Relaxed surfaces of Mn3GeLi2As2Mg (P4/nmm)

Miller indices refer to the conventional cell with roughly a = 4.0 Å, c = 19.5 Å. A slab's termination, or an adsorbate's site, needn't be the most stable one. Unless it was free, the lattice is the bulk crystal's, which may come from another functional.

A (001) slab (4 As, 2 Ge, 4 Li, 2 Mg and 6 Mn atoms), relaxed in r2SCAN:
18
Lattice="4.0057 0 0 0 4.0057 0 0 0 31.9105" pbc="T T F"
Li 3.004 3.004 7.292
As 1.001 1.001 7.868
Mn 3.004 1.001 9.442
Mn 1.001 3.004 9.442
As 3.004 3.004 10.997
Li 1.001 1.001 11.699
Mg 3.004 3.004 13.738
Ge 1.001 1.001 14.339
Mn 3.004 1.001 15.955
Mn 1.001 3.004 15.955
Ge 3.004 3.004 17.572
Mg 1.001 1.001 18.172
Li 3.004 3.004 20.211
As 1.001 1.001 20.913
Mn 3.004 1.001 22.469
Mn 1.001 3.004 22.469
As 3.004 3.004 24.043
Li 1.001 1.001 24.619
